Relaxed surfaces of TiV2N (C2221)

Miller indices refer to the conventional cell with roughly a = 5.0 Å, b = 8.6 Å, c = 4.6 Å. A slab's termination, or an adsorbate's site, needn't be the most stable one. Unless it was free, the lattice is the bulk crystal's, which may come from another functional.

A (110) slab (6 N, 6 Ti and 12 V atoms), relaxed in r2SCAN with the first 8 atoms held:
24
Lattice="4.6207 0 0 0 5.0699 0 0 0 26.01" pbc="T T F"
Ti 2.31 4.461 11.481
N 1.155 2.738 11.712
V 0.14 0.999 11.874
V 2.45 1.941 12.856
N 3.466 0.202 13.018
Ti 0 3.549 13.249
V 2.171 4.801 14.331
V 4.481 1.078 14.529
Ti 2.237 1.373 7.541
N 1.073 4.955 7.551
V 0.223 3.35 7.799
N 3.5 2.361 8.794
V 2.326 3.989 8.787
Ti 4.595 0.642 9.123
V 2.212 1.855 10.221
V 4.503 3.225 10.361
Ti 2.303 2.315 15.639
N 1.172 0.551 15.823
V 0.05 3.938 16.014
V 2.354 4.833 17.131
Ti 4.607 1.449 17.239
N 3.393 3.138 17.326
V 2.13 2.306 18.408
V 0.243 4.047 18.378
